Relaxed point defects in TiO2 (C2/m)

Each is one defect in a periodic cell, named by the atoms that it adds and removes. Nearby atoms may have rearranged, and its site needn't be the most stable one. Unless it was free, the lattice is the bulk crystal's, which may come from another functional.

O in place of one Ti atom (O161Ti79, charge -1, atomic moments summing to 0.9 μB), loosely relaxed in r2SCAN:
240
Lattice="-6.1099 9.368 -0.0114 -6.1099 -9.368 -0.0114 -3.7897 0 24.9264" pbc="T T T"
O -8.107 -5.661 -0.003
O -4.242 1.854 -0.009
O -8.108 5.655 0
O -8.064 -1.937 0.062
O -8.061 1.931 0.065
Ti -4.316 -5.621 1.734
Ti -10.456 -0.003 1.736
Ti -4.316 5.608 1.731
Ti -7.898 -5.619 1.821
Ti -4.34 -1.876 1.779
Ti -1.814 -0.008 1.801
Ti -4.34 1.862 1.783
Ti -7.898 5.605 1.826
O -12.276 -0.006 1.936
O -8.405 -0.006 1.938
O -6.125 -5.601 1.956
Ti -7.913 -1.818 1.962
Ti -7.911 1.806 1.968
O -6.124 5.587 1.954
O -8.309 -3.772 2.102
O -10.155 -1.901 2.112
O -6.126 -1.789 2.07
O -6.123 1.761 2.083
O -10.155 1.89 2.113
O -8.31 3.759 2.1
O -4.033 -3.736 2.18
O -2.188 -1.873 2.159
O -4.005 -0.008 2.223
O -2.184 1.859 2.159
O -4.032 3.724 2.175
O -8.336 -1.956 3.946
O -10.297 -0.006 3.879
O -8.337 1.946 3.94
O -8.258 -5.637 3.988
O -8.257 5.622 3.991
O -6.066 -7.418 4.102
O -10.083 -3.779 4.075
O -6.132 -3.737 4.097
O -3.971 -1.87 4.1
O -2.139 -0.004 4.084
O -3.98 1.858 4.082
O -6.132 3.734 4.098
O -10.081 3.767 4.081
O -6.075 7.408 4.095
Ti -4.372 -3.758 4.349
Ti -10.343 -1.82 4.304
Ti -10.326 1.806 4.317
Ti -4.373 3.745 4.349
Ti -7.799 -7.464 4.374
Ti -7.938 -3.738 4.376
O -6.184 0.026 4.384
Ti -4.163 -0.002 4.4
Ti -7.936 3.72 4.386
Ti -7.813 7.452 4.379
O -6.718 -0.549 5.497
O -7.484 0.335 6.145
O -7.846 -7.478 6.189
O -7.892 -3.756 6.185
O -4.321 -3.732 6.211
O -10.38 -1.78 6.16
O -4.225 0.003 6.222
O -10.37 1.78 6.171
O -7.899 3.743 6.195
O -4.315 3.735 6.21
O -7.847 7.476 6.191
Ti -10.305 -1.854 7.926
Ti -10.307 1.866 7.939
Ti -7.839 -7.48 7.991
Ti -7.844 -3.745 7.986
Ti -4.194 -3.75 7.97
O -8.265 -1.816 7.995
Ti -4.15 0.003 8.015
Ti -7.846 3.755 7.995
Ti -4.192 3.759 7.971
Ti -7.838 7.488 7.994
O -8.293 -5.608 8.106
O -2.176 0.003 8.122
O -8.293 1.847 8.072
O -8.295 5.617 8.106
Ti -7.834 0.009 8.186
O -9.935 -3.719 8.347
O -3.829 -1.873 8.393
O -9.943 0.002 8.399
O -3.83 1.881 8.39
O -9.948 3.736 8.354
O -6.04 -3.74 8.49
O -12.138 -1.869 8.466
O -6.016 -0.011 8.512
O -12.142 1.876 8.471
O -6.038 3.753 8.49
O -7.97 -7.484 10.148
O -7.975 -3.701 10.133
O -7.976 3.729 10.143
O -7.966 7.491 10.147
O -7.959 0 10.154
O -4.078 -3.751 10.281
O -10.185 -1.866 10.266
O -4.072 0.004 10.292
O -10.19 1.875 10.273
O -4.074 3.762 10.278
O -5.722 -5.615 10.581
Ti -6.182 -3.741 10.613
Ti -12.288 -1.88 10.604
O -5.704 -1.871 10.605
O -11.828 0.003 10.589
Ti -12.291 1.886 10.605
O -5.707 1.878 10.595
Ti -6.182 3.75 10.613
O -5.717 5.624 10.58
Ti -9.806 -3.734 10.664
Ti -3.687 -1.887 10.679
Ti -9.845 0.004 10.684
Ti -6.135 0.002 10.66
Ti -3.689 1.896 10.678
Ti -9.809 3.745 10.665
O -9.623 -3.743 12.424
O -3.503 -1.877 12.439
O -9.622 0.001 12.434
O -3.509 1.885 12.439
O -9.627 3.749 12.425
O -6.351 -3.749 12.462
O -12.452 -1.879 12.451
O -6.351 0.005 12.478
O -12.455 1.885 12.452
O -6.347 3.752 12.462
Ti -6.159 -3.749 14.223
Ti -12.266 -1.871 14.213
Ti -12.267 1.876 14.214
Ti -6.159 3.753 14.224
O -10.254 -5.617 14.299
Ti -9.792 -3.744 14.271
O -10.253 -1.871 14.3
Ti -3.68 -1.871 14.284
Ti -9.796 0.004 14.287
Ti -6.158 0.003 14.251
O -4.145 0.003 14.305
O -10.253 1.876 14.299
Ti -3.681 1.879 14.284
Ti -9.792 3.751 14.272
O -10.254 5.623 14.297
O -11.889 -3.744 14.609
O -5.779 -1.872 14.623
O -11.89 0.002 14.609
O -5.779 1.877 14.624
O -11.89 3.749 14.61
O -7.995 -7.493 14.746
O -7.997 -3.745 14.745
O -7.997 3.749 14.745
O -7.995 7.496 14.746
O -7.998 0.002 14.753
O -9.935 -3.745 16.399
O -3.825 -1.871 16.407
O -9.937 0.002 16.407
O -3.825 1.875 16.407
O -9.936 3.749 16.399
O -6.024 -3.746 16.522
O -12.134 -1.872 16.515
O -6.023 0.002 16.516
O -12.134 1.875 16.515
O -6.024 3.75 16.522
O -7.675 -5.619 16.798
O -7.674 -1.871 16.796
O -13.785 0.001 16.79
O -7.674 1.874 16.797
O -7.675 5.621 16.797
Ti -8.129 -7.493 16.869
Ti -11.781 -3.745 16.93
Ti -8.13 -3.746 16.873
Ti -5.671 -1.876 16.934
Ti -11.784 0.001 16.943
Ti -8.131 0.001 16.882
Ti -5.671 1.879 16.933
Ti -11.781 3.748 16.93
Ti -8.131 3.747 16.873
Ti -8.129 7.494 16.869
O -8.15 -7.491 18.699
O -11.689 -3.753 18.7
O -8.144 -3.743 18.702
O -5.576 -1.873 18.704
O -11.69 0 18.71
O -8.144 0 18.708
O -5.576 1.873 18.704
O -8.143 3.746 18.702
O -11.689 3.754 18.7
O -8.15 7.492 18.699
Ti -8.118 -7.494 20.482
Ti -8.122 -3.741 20.488
Ti -8.128 0 20.497
Ti -8.123 3.74 20.488
Ti -8.118 7.493 20.482
Ti -11.676 -3.736 20.559
Ti -5.563 -1.878 20.558
Ti -11.682 0 20.574
Ti -5.563 1.877 20.558
Ti -11.676 3.736 20.559
O -9.919 -7.491 20.803
O -5.997 -3.75 20.805
O -9.919 -3.739 20.806
O -12.123 -1.872 20.769
O -9.923 -0.001 20.816
O -5.994 -0.001 20.809
O -12.123 1.872 20.768
O -9.919 3.737 20.805
O -5.996 3.749 20.806
O -9.918 7.489 20.803
O -7.81 -5.619 20.882
O -7.806 -1.873 20.878
O -13.914 -0.001 20.867
O -7.804 1.871 20.875
O -7.81 5.617 20.882
O -12.058 -3.75 22.716
O -5.949 -1.874 22.718
O -12.063 -0.001 22.748
O -5.95 1.872 22.718
O -12.058 3.748 22.718
O -7.775 -3.74 22.766
O -13.874 -1.88 22.764
O -7.783 -0.001 22.764
O -13.873 1.878 22.765
O -7.776 3.738 22.765
O -9.962 -5.623 22.905
O -9.966 -1.873 22.921
O -3.857 0 22.894
O -9.966 1.873 22.922
O -9.963 5.622 22.906
Ti -8.187 -5.617 23.069
Ti -8.205 -1.871 23.098
Ti -14.294 -0.001 23.064
Ti -5.651 -0.001 23.142
Ti -8.205 1.868 23.101
Ti -8.188 5.614 23.066
Ti -11.766 -5.624 23.155
Ti -11.777 -1.879 23.249
Ti -11.768 5.622 23.16
Ti -11.776 1.877 23.252
O -7.992 -5.594 24.876
O -8.03 -1.862 24.916
O -14.146 -0.003 24.851
O -5.801 -0.004 24.919
O -7.99 5.589 24.873

O in place of one Ti atom (O161Ti79, charge -3, atomic moments summing to 0.9 μB), loosely relaxed in r2SCAN:
240
Lattice="-6.1099 9.368 -0.0114 -6.1099 -9.368 -0.0114 -3.7897 0 24.9264" pbc="T T T"
O -8.069 -5.617 -0.004
O -8.029 -1.873 0.015
O -10.29 0 -0.006
O -1.919 0 0.002
O -8.03 1.873 0.015
O -8.069 5.617 -0.004
Ti -4.282 -5.616 1.748
Ti -4.282 5.616 1.748
Ti -7.872 -5.637 1.833
Ti -4.155 -1.802 1.768
Ti -10.257 0 1.755
Ti -4.155 1.803 1.769
Ti -7.872 5.638 1.834
Ti -7.777 -1.903 1.855
Ti -7.777 1.905 1.855
O -6.078 -5.639 1.963
O -6.036 -1.922 1.973
O -12.188 0 1.958
O -6.036 1.922 1.972
O -6.078 5.639 1.962
O -8.251 -3.743 2.135
O -8.263 0 2.104
O -8.251 3.743 2.134
O -4 -3.768 2.174
O -2.213 -1.962 2.22
O -10.08 -1.882 2.184
O -10.081 1.882 2.185
O -2.213 1.964 2.221
O -4 3.769 2.174
O -4.136 0 2.3
O -0.826 0.001 2.938
O -8.244 -5.627 4.023
O -8.219 -1.879 4.01
O -8.219 1.88 4.009
O -8.243 5.628 4.022
O -6.062 -7.377 4.145
O -10.011 -3.755 4.089
O -6.106 -3.79 4.095
O -4.001 -1.882 4.093
O -10.074 0 4.057
O -6.18 0.001 4.087
O -4.002 1.883 4.092
O -10.01 3.755 4.089
O -6.105 3.791 4.094
O -6.062 7.378 4.144
Ti -7.871 -7.603 4.196
Ti -7.871 7.605 4.196
Ti -4.337 -3.732 4.343
Ti -10.416 -1.9 4.342
Ti -10.416 1.9 4.341
Ti -4.337 3.732 4.344
Ti -7.891 -3.788 4.403
Ti -7.919 0 4.423
Ti -4.389 0 4.399
Ti -7.891 3.789 4.403
O -2.395 0.001 4.553
O -7.862 -7.369 6.109
O -7.861 7.37 6.109
O -4.348 -3.769 6.204
O -7.88 -3.736 6.199
O -10.397 -1.853 6.196
O -7.9 0 6.216
O -10.396 1.854 6.195
O -7.879 3.737 6.199
O -4.349 3.769 6.205
O -4.564 0 6.255
Ti -7.897 -7.484 7.86
Ti -7.897 7.487 7.86
Ti -4.235 -3.75 7.968
Ti -7.896 -3.746 8.018
Ti -10.354 -1.87 7.966
Ti -7.898 0.001 8.034
Ti -4.25 0 7.98
O -2.251 0 7.981
Ti -10.354 1.871 7.966
Ti -7.896 3.748 8.018
Ti -4.236 3.75 7.969
O -8.358 -5.604 8.11
O -8.343 -1.872 8.123
O -8.343 1.872 8.123
O -8.358 5.605 8.11
O -10.001 -3.74 8.385
O -3.883 -1.878 8.362
O -9.995 0 8.393
O -3.883 1.879 8.363
O -10.001 3.741 8.384
O -6.088 -3.746 8.505
O -12.202 -1.871 8.453
O -6.103 0 8.549
O -12.202 1.872 8.453
O -6.088 3.746 8.506
O -8.031 -7.51 10.14
O -8.031 7.511 10.14
O -8.026 -3.741 10.165
O -8.033 0 10.185
O -8.026 3.741 10.165
O -4.128 -3.748 10.287
O -10.246 -1.872 10.266
O -4.121 0 10.277
O -10.246 1.872 10.266
O -4.128 3.748 10.287
O -5.773 -5.621 10.584
Ti -6.226 -3.743 10.609
Ti -12.36 -1.873 10.56
O -5.762 -1.873 10.603
O -11.888 0 10.564
Ti -6.23 -0.001 10.62
Ti -12.36 1.871 10.56
O -5.762 1.872 10.603
Ti -6.226 3.741 10.609
O -5.773 5.621 10.584
Ti -9.869 -3.743 10.659
Ti -3.736 -1.873 10.661
Ti -9.875 0 10.664
Ti -3.736 1.874 10.661
Ti -9.869 3.743 10.659
O -9.665 -3.741 12.426
O -12.482 -1.872 12.439
O -3.54 -1.875 12.433
O -9.675 0.001 12.431
O -12.482 1.873 12.439
O -3.54 1.875 12.433
O -9.665 3.742 12.426
O -6.368 -3.751 12.47
O -6.367 0 12.481
O -6.368 3.751 12.47
Ti -6.169 -3.748 14.224
Ti -12.284 -1.872 14.189
Ti -6.167 0 14.233
Ti -12.284 1.872 14.189
Ti -6.169 3.748 14.224
O -10.263 -5.619 14.301
Ti -9.807 -3.744 14.267
O -10.267 -1.872 14.304
Ti -3.693 -1.873 14.27
Ti -9.809 0.001 14.272
O -4.149 0.001 14.31
O -10.267 1.874 14.304
Ti -3.693 1.875 14.27
Ti -9.807 3.746 14.267
O -10.262 5.62 14.301
O -11.902 -3.745 14.609
O -5.786 -1.874 14.623
O -11.906 0 14.604
O -5.786 1.875 14.623
O -11.902 3.745 14.609
O -8.007 -7.492 14.745
O -8.009 -3.745 14.746
O -8.01 0 14.749
O -8.009 3.745 14.746
O -8.007 7.493 14.745
O -9.942 -3.746 16.402
O -3.83 -1.873 16.413
O -9.944 0.001 16.401
O -3.83 1.874 16.413
O -9.942 3.747 16.402
O -6.034 -3.75 16.52
O -12.143 -1.872 16.516
O -6.031 0 16.531
O -12.143 1.873 16.516
O -6.034 3.751 16.52
O -7.685 -5.622 16.796
O -7.683 -1.875 16.799
O -13.796 0 16.781
O -7.683 1.875 16.799
O -7.685 5.622 16.796
Ti -8.136 -7.496 16.868
Ti -11.788 -3.743 16.921
Ti -8.135 -3.747 16.869
Ti -5.674 -1.877 16.943
Ti -11.788 0 16.923
Ti -8.135 -0.001 16.871
Ti -5.674 1.877 16.943
Ti -11.787 3.744 16.921
Ti -8.135 3.746 16.869
Ti -8.136 7.494 16.868
O -8.136 -7.501 18.702
O -8.136 -3.753 18.699
O -11.683 -3.747 18.689
O -5.564 -1.901 18.705
O -11.685 0 18.691
O -8.152 0 18.694
O -5.564 1.901 18.705
O -11.682 3.748 18.689
O -8.137 3.753 18.699
O -8.136 7.502 18.702
Ti -8.103 -7.496 20.487
Ti -11.659 -3.747 20.548
Ti -8.102 -3.746 20.485
Ti -8.099 0 20.483
Ti -11.659 3.748 20.548
Ti -8.102 3.746 20.485
Ti -8.103 7.497 20.487
Ti -5.553 -1.862 20.577
Ti -11.656 0.001 20.551
Ti -5.553 1.863 20.577
O -6.004 0 20.697
O -9.899 -7.508 20.804
O -9.899 -3.755 20.793
O -5.977 -3.751 20.784
O -12.081 -1.873 20.772
O -9.9 0 20.794
O -12.081 1.874 20.772
O -9.899 3.755 20.794
O -5.977 3.751 20.785
O -9.899 7.507 20.804
O -7.778 -5.625 20.869
O -7.783 -1.878 20.86
O -13.875 0 20.872
O -7.783 1.878 20.86
O -7.778 5.625 20.869
O -12.016 -3.745 22.701
O -5.923 -1.895 22.7
O -11.986 0 22.712
O -7.745 0 22.744
O -5.923 1.896 22.7
O -12.016 3.745 22.702
O -7.738 -3.753 22.76
O -13.824 -1.875 22.757
O -13.824 1.875 22.757
O -7.738 3.753 22.76
O -9.912 -5.625 22.907
O -9.906 -1.887 22.902
O -3.753 0.001 22.926
O -9.906 1.888 22.902
O -9.912 5.626 22.908
Ti -8.137 -5.625 23.083
Ti -8.125 -1.869 23.094
Ti -14.256 0 23.068
Ti -8.125 1.869 23.094
Ti -8.137 5.625 23.083
Ti -11.72 -5.628 23.161
Ti -11.705 -1.873 23.178
Ti -11.705 1.873 23.178
Ti -11.721 5.628 23.162
Ti -5.618 0 23.291
O -7.936 -5.629 24.882
O -7.939 -1.843 24.891
O -7.938 1.844 24.891
O -7.936 5.63 24.882

Ti in place of one O atom (O159Ti81, charge +2), loosely relaxed in r2SCAN:
240
Lattice="-6.1099 9.368 -0.0114 -6.1099 -9.368 -0.0114 -3.7897 0 24.9264" pbc="T T T"
O -8.078 -5.662 -0.004
O -7.976 -1.848 0.002
O -2.048 0 0.005
O -7.975 1.846 0.002
O -8.078 5.662 -0.003
Ti -7.89 -5.668 1.798
Ti -4.314 -5.612 1.753
Ti -4.325 -1.876 1.772
Ti -1.869 0 1.81
Ti -4.325 1.876 1.773
Ti -4.313 5.612 1.753
Ti -7.889 5.668 1.799
Ti -7.889 -1.988 1.941
O -12.271 -0.002 1.863
Ti -7.888 1.988 1.941
O -6.107 -5.648 1.976
O -6.123 -1.767 2.029
Ti -10.509 0 1.97
O -6.122 1.77 2.03
O -6.106 5.648 1.975
O -8.284 -3.794 2.089
O -2.192 -1.864 2.147
O -2.191 1.864 2.147
O -8.284 3.794 2.088
O -4.013 -3.737 2.184
O -10.056 -1.868 2.157
O -3.98 0 2.175
O -10.055 1.869 2.157
O -4.011 3.737 2.183
O -10.013 0 3.943
O -8.236 -5.624 4.029
O -8.2 -1.834 3.959
O -2.137 0 4.037
O -8.2 1.835 3.959
O -8.236 5.624 4.029
O -6.093 -7.522 4.083
O -10.024 -3.739 4.08
O -6.112 -3.749 4.085
O -3.935 -1.874 4.107
O -6.103 0.001 4.145
O -3.935 1.874 4.106
O -10.023 3.739 4.08
O -6.112 3.75 4.085
O -6.093 7.523 4.083
Ti -7.897 -7.501 4.427
Ti -7.893 -3.778 4.446
Ti -4.351 -3.736 4.377
Ti -10.459 -1.906 4.382
Ti -4.328 0 4.402
Ti -10.459 1.906 4.382
Ti -4.35 3.736 4.377
Ti -7.893 3.779 4.446
Ti -7.897 7.502 4.427
Ti -7.857 0 4.531
O -7.869 -7.497 6.193
O -4.328 -3.758 6.207
O -7.879 -3.716 6.201
O -10.407 -1.826 6.194
O -4.309 0 6.224
O -10.408 1.826 6.194
O -7.879 3.717 6.201
O -4.328 3.758 6.207
O -7.869 7.497 6.193
O -7.896 0 6.264
Ti -7.865 -7.491 8.041
Ti -4.216 -3.749 7.991
Ti -10.323 -1.87 7.997
Ti -4.206 0 8.011
Ti -10.323 1.87 7.997
Ti -4.216 3.749 7.991
Ti -7.865 7.494 8.041
O -8.32 -5.615 8.089
Ti -7.865 -3.744 8.06
O -8.322 -1.871 8.126
Ti -7.862 0.001 8.128
O -2.206 0 8.114
O -8.322 1.871 8.126
Ti -7.865 3.747 8.06
O -8.32 5.616 8.089
O -9.976 -3.743 8.372
O -3.859 -1.877 8.389
O -9.976 0 8.405
O -3.859 1.877 8.389
O -9.976 3.743 8.373
O -6.061 -3.746 8.497
O -12.169 -1.876 8.478
O -6.054 0 8.516
O -12.169 1.876 8.478
O -6.061 3.745 8.497
O -7.994 -7.487 10.14
O -7.996 -3.749 10.147
O -7.996 3.749 10.147
O -7.994 7.488 10.14
O -7.993 0 10.175
O -4.103 -3.749 10.278
O -10.217 -1.875 10.266
O -4.096 0 10.285
O -10.217 1.875 10.266
O -4.103 3.749 10.278
O -5.737 -5.62 10.604
Ti -6.198 -3.748 10.638
Ti -12.313 -1.878 10.623
O -5.731 -1.874 10.609
O -11.854 0 10.594
Ti -12.313 1.876 10.623
O -5.731 1.874 10.609
Ti -6.198 3.746 10.638
O -5.737 5.619 10.604
Ti -9.837 -3.749 10.68
Ti -3.721 -1.878 10.69
Ti -9.852 0 10.683
Ti -6.186 -0.001 10.656
Ti -3.721 1.878 10.69
Ti -9.837 3.749 10.68
O -9.632 -3.747 12.433
O -3.514 -1.876 12.446
O -9.642 0 12.436
O -3.514 1.876 12.446
O -9.632 3.747 12.433
O -6.36 -3.747 12.476
O -12.475 -1.874 12.462
O -6.351 0 12.486
O -12.475 1.873 12.462
O -6.36 3.746 12.476
Ti -6.154 -3.746 14.234
Ti -12.265 -1.878 14.219
Ti -6.15 0 14.246
Ti -12.265 1.878 14.219
Ti -6.154 3.745 14.234
O -10.254 -5.62 14.308
Ti -9.784 -3.746 14.278
O -10.257 -1.873 14.304
Ti -3.675 -1.874 14.288
Ti -9.784 0.001 14.278
O -4.14 0 14.322
O -10.257 1.873 14.304
Ti -3.675 1.875 14.288
Ti -9.784 3.748 14.278
O -10.254 5.62 14.308
O -11.89 -3.748 14.633
O -5.774 -1.874 14.648
O -11.892 0 14.643
O -5.774 1.874 14.647
O -11.89 3.748 14.633
O -7.993 -7.494 14.765
O -7.992 -3.747 14.761
O -7.993 0 14.759
O -7.993 3.747 14.761
O -7.993 7.494 14.766
O -9.93 -3.747 16.409
O -3.818 -1.875 16.431
O -9.929 0 16.409
O -3.818 1.875 16.431
O -9.93 3.747 16.409
O -6.021 -3.749 16.531
O -12.129 -1.873 16.513
O -6.021 0 16.525
O -12.129 1.872 16.513
O -6.021 3.748 16.531
O -7.674 -5.624 16.811
O -7.67 -1.874 16.806
O -13.78 0 16.79
O -7.67 1.873 16.806
O -7.674 5.624 16.811
Ti -8.126 -7.495 16.873
Ti -11.777 -3.748 16.889
Ti -8.125 -3.748 16.876
Ti -5.668 -1.874 16.911
Ti -11.78 0 16.861
Ti -8.123 -0.001 16.874
Ti -5.668 1.874 16.911
Ti -11.777 3.747 16.888
Ti -8.125 3.746 16.876
Ti -8.125 7.493 16.873
O -8.093 -7.516 18.724
O -11.678 -3.732 18.681
O -8.124 -3.747 18.714
O -5.566 -1.865 18.7
O -11.67 0 18.677
O -8.131 0 18.713
O -5.566 1.865 18.7
O -11.678 3.732 18.681
O -8.124 3.746 18.714
O -8.093 7.516 18.724
Ti -8.134 -7.465 20.493
Ti -11.675 -3.786 20.489
Ti -8.131 -3.738 20.491
Ti -5.573 -1.862 20.516
Ti -11.658 0 20.458
Ti -8.128 0 20.488
Ti -5.572 1.863 20.516
Ti -8.132 3.737 20.491
Ti -11.675 3.787 20.489
Ti -8.134 7.464 20.493
O -9.912 -7.521 20.812
O -9.921 -3.777 20.803
O -5.969 -3.731 20.825
O -9.923 0 20.811
O -5.983 0 20.841
O -5.968 3.731 20.825
O -9.921 3.777 20.803
O -9.912 7.52 20.812
O -7.759 -5.622 20.88
O -12.045 -1.874 20.887
O -7.779 -1.872 20.875
O -13.853 0 20.939
O -12.045 1.874 20.887
O -7.779 1.872 20.875
O -7.759 5.621 20.88
O -12.056 -3.795 22.748
O -12.056 3.795 22.748
O -7.767 -3.748 22.768
O -13.873 -1.867 22.766
O -5.976 -1.864 22.756
O -7.778 0 22.781
O -13.873 1.867 22.767
O -5.976 1.865 22.755
O -7.767 3.748 22.768
O -9.929 -5.638 22.918
O -9.914 -1.89 22.866
Ti -14.362 -0.001 22.912
O -11.997 0 22.934
O -9.913 1.89 22.866
O -9.929 5.638 22.919
Ti -11.684 -1.982 22.974
O -3.876 0 22.968
Ti -11.684 1.983 22.974
Ti -11.725 -5.655 23.137
Ti -8.151 -5.618 23.093
Ti -8.121 -1.891 23.093
Ti -8.121 1.89 23.093
Ti -8.151 5.617 23.093
Ti -11.725 5.655 23.138
Ti -5.712 0 23.154
O -7.947 -5.632 24.902
O -8.024 -1.883 24.911
O -14.016 0 24.899
Ti -12.222 0 24.883
O -8.023 1.883 24.911
O -7.946 5.632 24.902

Ti in place of one O atom (O159Ti81, charge +4), loosely relaxed in r2SCAN:
240
Lattice="-6.1099 9.368 -0.0114 -6.1099 -9.368 -0.0114 -3.7897 0 24.9264" pbc="T T T"
O -8.048 -5.631 0.004
O -7.962 -1.874 -0.007
O -10.193 -0.015 -0.015
O -1.974 0.017 0
O -7.959 1.874 -0.001
O -8.041 5.634 0.001
O -4.116 5.65 -0.007
Ti -4.276 -5.644 1.729
Ti -4.279 -1.959 1.672
Ti -10.371 0.002 1.744
Ti -4.305 1.955 1.703
Ti -7.852 -5.641 1.778
Ti -7.818 -1.885 1.752
Ti -1.732 -0.002 1.763
Ti -7.843 1.913 1.775
Ti -7.844 5.635 1.786
Ti -4.267 5.65 1.753
O -12.177 -0.001 1.934
O -6.075 -5.703 1.979
O -6.062 5.695 1.986
O -6.054 -1.835 2.066
O -2.187 -1.848 2.134
O -6.071 1.817 2.131
O -8.22 3.764 2.143
O -8.199 -3.754 2.187
O -3.967 -3.77 2.162
O -9.965 -1.861 2.229
O -8.169 0 2.226
O -4.069 -0.005 2.162
O -10.005 1.862 2.182
O -2.206 1.851 2.179
O -3.96 3.77 2.198
O -6.068 -3.785 4.006
Ti -4.319 -0.017 4.017
O -8.261 5.644 4.02
O -6.106 -7.558 4.098
O -8.258 -5.648 4.096
O -9.992 -3.719 4.11
O -3.918 -1.877 4.136
O -9.998 0.001 4.072
O -2.246 -0.007 4.078
O -8.166 1.921 4.086
O -10.029 3.735 4.099
O -6.077 3.829 4.088
O -6.11 7.547 4.095
O -4.008 1.836 4.185
Ti -7.846 -3.793 4.324
O -8.086 -1.876 4.271
Ti -7.91 0.097 4.261
Ti -7.899 -7.512 4.399
Ti -4.312 -3.777 4.364
Ti -10.475 -1.862 4.363
Ti -10.46 1.878 4.375
Ti -7.858 3.794 4.402
Ti -4.324 3.777 4.384
Ti -7.914 7.493 4.413
O -6.025 -0.314 4.759
Ti -7.083 -1.548 6.14
O -8.22 -0.002 6.15
O -7.899 -7.509 6.182
O -4.435 -3.665 6.208
O -7.576 -3.541 6.194
O -10.447 -1.871 6.21
O -10.464 1.886 6.209
O -7.872 3.819 6.191
O -4.338 3.811 6.216
O -7.902 7.484 6.188
O -6.009 -0.32 7.637
O -8.189 -1.845 7.913
Ti -7.912 -7.485 7.998
O -8.328 -5.612 8.043
Ti -4.25 -3.758 7.985
Ti -10.389 -1.853 7.983
O -2.377 0.002 7.973
Ti -10.387 1.905 7.984
Ti -7.872 3.805 8.011
Ti -4.259 3.791 7.984
Ti -7.912 7.494 8.015
Ti -7.86 -3.769 8.083
Ti -7.931 0.13 8.057
O -8.294 1.928 8.061
O -8.352 5.652 8.107
O -9.941 -3.702 8.345
Ti -4.263 -0.001 8.303
O -3.96 1.882 8.307
O -9.994 3.757 8.346
O -3.887 -1.886 8.388
O -12.2 -1.834 8.446
O -9.942 0.013 8.377
O -12.216 1.844 8.448
O -6.059 -3.747 8.535
O -6.075 3.805 8.492
O -8.052 -7.546 10.105
O -8.011 -3.715 10.127
O -7.92 0.008 10.057
O -8.022 3.76 10.14
O -8.024 7.578 10.126
O -10.211 -1.855 10.233
O -4.22 0.011 10.2
O -10.233 1.877 10.237
O -4.118 -3.752 10.316
O -4.111 3.766 10.269
O -5.773 1.854 10.55
O -5.77 -5.628 10.589
Ti -12.342 -1.857 10.642
O -5.758 -1.843 10.614
O -11.832 0.008 10.588
Ti -12.356 1.874 10.633
Ti -6.245 3.764 10.647
O -5.756 5.641 10.584
Ti -9.86 -3.715 10.694
Ti -6.224 -3.749 10.671
Ti -3.738 -1.936 10.713
Ti -9.848 0.012 10.674
Ti -3.753 1.952 10.715
Ti -9.854 3.729 10.7
Ti -6.254 0 10.869
O -9.647 -3.73 12.427
O -3.548 -1.841 12.444
O -9.602 0.007 12.408
O -12.51 1.871 12.448
O -3.573 1.865 12.441
O -9.651 3.727 12.436
O -6.379 -3.741 12.481
O -12.496 -1.865 12.453
O -6.36 3.736 12.465
O -6.469 0.026 12.596
Ti -12.279 -1.868 14.231
Ti -12.279 1.874 14.225
Ti -6.165 3.758 14.246
O -10.258 -5.615 14.292
Ti -6.164 -3.752 14.261
Ti -9.798 -3.738 14.302
O -10.266 -1.865 14.286
Ti -3.688 -1.874 14.329
Ti -9.801 0.005 14.289
O -4.156 0.006 14.325
O -10.269 1.871 14.287
Ti -3.69 1.885 14.334
Ti -9.798 3.747 14.305
O -10.259 5.624 14.291
Ti -6.151 0.006 14.399
O -11.898 -3.743 14.615
O -11.9 0.003 14.609
O -11.898 3.748 14.619
O -8.005 -7.488 14.748
O -5.785 -1.876 14.659
O -5.785 1.887 14.664
O -8.002 -3.741 14.755
O -8.017 0.003 14.784
O -7.999 3.748 14.751
O -8.004 7.494 14.751
O -9.938 -3.738 16.397
O -3.826 -1.871 16.418
O -9.948 0.004 16.403
O -3.825 1.88 16.417
O -9.936 3.745 16.399
O -6.023 -3.748 16.522
O -12.138 -1.869 16.501
O -6.024 0.005 16.519
O -12.139 1.874 16.502
O -6.023 3.756 16.526
O -7.674 -5.619 16.806
O -7.672 -1.869 16.817
O -13.788 0.003 16.79
O -7.671 1.877 16.817
O -7.673 5.626 16.806
Ti -8.125 -7.492 16.887
Ti -11.786 -3.737 16.923
Ti -8.132 -3.745 16.88
Ti -11.793 0.003 16.92
Ti -8.15 0.003 16.887
Ti -11.786 3.742 16.924
Ti -8.13 3.751 16.881
Ti -8.127 7.497 16.888
Ti -5.676 -1.887 16.951
Ti -5.677 1.897 16.95
O -8.116 -7.498 18.715
O -8.113 -3.751 18.709
O -11.676 -3.735 18.699
O -5.561 -1.869 18.721
O -11.688 0 18.697
O -8.106 0.006 18.715
O -5.56 1.881 18.722
O -11.675 3.741 18.698
O -8.111 3.759 18.711
O -8.112 7.501 18.717
Ti -8.099 -7.498 20.494
Ti -8.097 -3.755 20.485
Ti -11.642 -3.746 20.53
Ti -11.646 0.006 20.526
Ti -8.099 0.008 20.488
Ti -11.644 3.753 20.531
Ti -8.1 3.762 20.488
Ti -8.1 7.5 20.496
Ti -5.533 -1.873 20.557
Ti -5.532 1.88 20.556
O -9.886 -7.496 20.825
O -9.886 -3.754 20.805
O -5.946 -3.745 20.837
O -12.051 -1.87 20.843
O -9.888 0.006 20.794
O -12.056 1.876 20.834
O -9.887 3.762 20.806
O -5.944 3.753 20.849
O -9.887 7.5 20.823
O -7.759 -5.625 20.899
O -7.763 -1.872 20.893
O -13.868 0.001 20.9
O -5.942 0.005 20.856
O -7.762 1.883 20.898
O -7.757 5.629 20.906
O -12.012 -3.745 22.743
O -5.904 -1.87 22.74
O -12.011 0.005 22.742
O -5.907 1.878 22.746
O -12.011 3.752 22.736
O -7.724 -3.749 22.772
O -13.828 -1.869 22.784
O -7.733 0.006 22.778
O -13.826 1.873 22.786
O -7.726 3.756 22.787
O -9.899 -5.619 22.924
O -9.904 -1.872 22.86
O -9.902 1.881 22.865
O -9.894 5.625 22.934
Ti -8.125 -1.873 23.013
O -3.783 0.005 22.97
Ti -8.127 1.881 23.031
Ti -11.695 -5.617 23.12
Ti -8.116 -5.62 23.064
Ti -11.691 -1.87 23.089
Ti -14.217 0.002 23.076
Ti -5.585 0.005 23.118
Ti -11.692 1.879 23.105
Ti -11.694 5.624 23.128
Ti -8.115 5.627 23.081
O -7.918 -5.637 24.896
O -7.978 -1.901 24.854
O -8.009 1.912 24.883
